Relaxed point defects in LiPN2 (I-42d)

Each is one defect in a periodic cell, named by the atoms that it adds and removes. Nearby atoms may have rearranged, and its site needn't be the most stable one. Unless it was free, the lattice is the bulk crystal's, which may come from another functional.

One interstitial H atom (HLi6N12P6, net moment 1 μB), relaxed in r2SCAN with the lattice free:
25
Lattice="-6.8334 -6.8228 -3.6275 4.5669 9.0933 -0.0142 13.6811 13.6497 -0.0348" pbc="T T T"
Li -4.578 -4.518 -3.601
P -2.324 -2.239 -3.587
P 2.277 2.321 -3.625
P 6.827 6.868 -3.648
Li 0.046 0.094 -3.526
N 10.645 14.772 -2.821
N 3.029 3.455 -2.712
N 1.49 5.704 -2.704
N 7.578 7.995 -2.719
N 6.087 10.29 -2.721
N -1.581 -1.154 -2.587
Li 4.516 6.858 -1.868
Li -0.019 2.324 -1.791
P 2.256 4.576 -1.796
P 6.84 9.148 -1.815
Li 9.103 11.417 -1.814
P 11.353 13.702 -1.791
N 1.121 3.816 -0.886
N 3.375 5.332 -0.872
N 5.694 8.417 -0.916
N 7.977 9.9 -0.909
N 10.221 12.931 -0.882
N 12.515 14.46 -0.911
H 5.621 6.17 -0.757
Li 11.369 11.41 -0.04
